Relaxed surfaces of Si3N3As (P63mc)

Miller indices refer to the conventional cell with roughly a = 6.7 Å, c = 4.8 Å. A slab's termination, or an adsorbate's site, needn't be the most stable one. Unless it was free, the lattice is the bulk crystal's, which may come from another functional.

A (10-10) slab (4 As, 12 N and 12 Si atoms), relaxed in r2SCAN:
28
Lattice="4.8141 0 0 0 6.6902 0 0 0 23.5365" pbc="T T F"
As 1.695 0 6.665
N 1.714 3.345 7.238
Si 0.053 3.345 7.482
Si 2.361 1.75 7.945
Si 2.361 4.94 7.945
N 4.111 1.968 8.099
N 4.111 4.722 8.099
N 1.721 1.987 9.619
N 1.721 4.704 9.619
Si 0.001 1.846 9.747
Si 0.001 4.844 9.747
N 4.137 3.345 10.433
Si 2.4 3.345 10.513
As 3.87 0 10.842
As 1.462 3.345 12.694
Si 4.807 0 13.024
N 1.729 0 13.103
Si 2.408 1.499 13.789
Si 2.408 5.191 13.789
N 4.128 1.359 13.917
N 4.128 5.332 13.917
N 1.704 1.377 15.438
N 1.704 5.314 15.438
Si 4.768 1.595 15.591
Si 4.768 5.095 15.591
Si 2.46 0 16.055
N 4.122 0 16.299
As 4.102 3.345 16.872

A (21-30) slab (10 As, 30 N and 30 Si atoms), relaxed in r2SCAN:
70
Lattice="4.8141 0 0 0 17.7006 0 0 0 25.839" pbc="T T F"
N 1.704 13.201 7.059
Si 2.33 11.366 7.172
Si 0.052 13.061 7.298
N 4.122 11.558 7.399
As 1.721 16.519 7.559
Si 2.351 14.408 8.239
N 4.103 14.192 8.305
N 1.707 11.085 8.888
Si 4.786 10.873 8.953
As 4.094 8.658 9.122
N 1.722 1.809 9.171
Si 2.366 0.079 9.341
Si 0.059 1.727 9.402
N 4.121 0.222 9.536
As 1.733 5.192 9.741
N 1.706 13.673 9.747
Si 4.799 13.743 9.903
Si 2.386 12.082 10.149
N 4.117 12.126 10.061
N 4.124 2.849 10.416
Si 2.366 3.066 10.373
N 1.725 17.445 10.981
Si 0.006 17.267 11.07
Si 4.784 8.153 11.295
N 1.722 8.109 11.424
As 3.868 15.171 11.519
Si 2.381 6.451 11.601
N 4.129 6.553 11.731
N 1.719 2.303 11.857
Si 0.001 2.42 12.047
N 4.137 0.774 12.182
As 1.464 11.363 12.201
Si 2.404 0.735 12.276
N 4.126 9.122 12.635
Si 2.4 9.228 12.607
Si 4.807 5.944 13.232
N 1.719 6.05 13.204
As 3.871 3.809 13.638
Si 4.811 14.437 13.563
N 1.73 14.398 13.657
Si 2.408 12.752 13.792
N 4.126 12.869 13.983
N 1.721 8.619 14.108
Si 4.788 8.721 14.238
As 1.461 0.001 14.32
N 4.129 7.063 14.415
Si 2.377 7.019 14.544
Si 2.413 15.605 14.769
N 4.132 15.428 14.858
N 1.717 12.323 15.423
Si 4.773 12.106 15.466
Si 4.793 3.09 15.69
N 1.71 3.046 15.778
Si 2.392 1.429 15.936
N 4.114 1.499 16.092
As 4.14 9.98 16.098
N 1.714 14.95 16.303
Si 2.466 13.445 16.437
Si 4.773 15.093 16.498
As 1.687 6.514 16.717
N 4.129 13.363 16.668
Si 2.379 4.299 16.886
N 4.115 4.087 16.951
N 1.696 0.98 17.534
Si 4.758 0.764 17.6
As 4.128 16.353 18.28
N 1.715 3.614 18.44
Si 2.459 2.111 18.541
Si 4.737 3.806 18.667
N 4.111 1.971 18.78

A (11-20) slab (8 As, 24 N and 24 Si atoms), relaxed in r2SCAN:
56
Lattice="4.8141 0 0 0 11.5878 0 0 0 26.8477" pbc="T T F"
N 1.706 0.808 7.112
Si 4.779 0.82 7.064
Si 2.372 10.768 7.064
N 4.113 10.78 7.112
As 1.732 4.015 8.161
As 4.139 7.573 8.161
N 4.116 1.588 8.484
Si 2.37 1.802 8.487
Si 4.777 9.785 8.487
N 1.709 9.999 8.484
N 1.716 0.787 9.799
N 4.123 10.801 9.799
Si 4.804 0.839 9.949
Si 2.397 10.749 9.949
Si 2.387 4.935 10.197
Si 4.795 6.653 10.197
N 4.137 4.995 10.338
N 1.73 6.592 10.338
Si 4.811 4.104 11.699
N 1.726 4.229 11.698
N 4.133 7.359 11.698
Si 2.404 7.483 11.699
As 3.891 1.934 11.804
As 1.484 9.654 11.804
N 4.134 5.012 13.064
N 1.727 6.576 13.064
Si 2.402 4.944 13.162
Si 4.809 6.644 13.162
Si 4.809 0.85 13.686
Si 2.402 10.738 13.686
N 1.727 0.782 13.784
N 4.134 10.805 13.784
As 1.484 3.86 15.044
As 3.891 7.727 15.044
N 4.133 1.565 15.15
Si 2.404 1.689 15.149
Si 4.811 9.898 15.149
N 1.726 10.023 15.15
N 1.73 0.799 16.509
N 4.137 10.789 16.509
Si 4.795 0.859 16.65
Si 2.387 10.729 16.65
Si 2.397 4.955 16.899
Si 4.804 6.633 16.899
N 4.123 5.007 17.049
N 1.716 6.581 17.049
Si 4.777 3.991 18.361
N 1.709 4.205 18.363
N 4.116 7.382 18.363
Si 2.37 7.596 18.361
As 4.139 1.779 18.687
As 1.732 9.809 18.687
N 4.113 4.986 19.736
N 1.706 6.602 19.736
Si 2.372 4.974 19.784
Si 4.779 6.614 19.784

A (10-10) slab (6 As, 18 N and 18 Si atoms), relaxed in r2SCAN with the first 16 atoms held:
42
Lattice="4.8141 0 0 0 6.6902 0 0 0 29.3304" pbc="T T F"
As 3.903 0 10.803
As 1.495 3.345 12.734
Si 0.001 0 12.972
N 1.734 0 13.096
Si 2.408 1.466 13.819
Si 2.408 5.224 13.819
N 4.141 1.359 13.881
N 4.141 5.331 13.881
N 1.734 1.359 15.45
N 1.734 5.331 15.45
Si 0.001 1.466 15.512
Si 0.001 5.224 15.512
N 4.141 0 16.234
Si 2.408 0 16.358
As 3.903 3.345 16.596
As 1.495 0 18.528
As 1.728 0 6.682
N 1.751 3.345 7.245
Si 0.089 3.345 7.482
Si 2.397 1.752 7.958
Si 2.397 4.938 7.958
N 4.147 1.971 8.102
N 4.147 4.719 8.102
N 1.757 1.991 9.632
N 1.757 4.699 9.632
Si 0.039 1.855 9.749
Si 0.039 4.835 9.749
N 4.168 3.345 10.443
Si 2.43 3.345 10.542
Si 0.023 3.345 18.789
N 1.761 3.345 18.888
Si 2.446 1.855 19.582
Si 2.446 4.835 19.582
N 4.164 1.991 19.699
N 4.164 4.699 19.699
N 1.74 1.971 21.228
N 1.74 4.719 21.228
Si 4.804 1.752 21.373
Si 4.804 4.938 21.373
Si 2.496 3.345 21.848
N 4.158 3.345 22.085
As 4.135 0 22.649
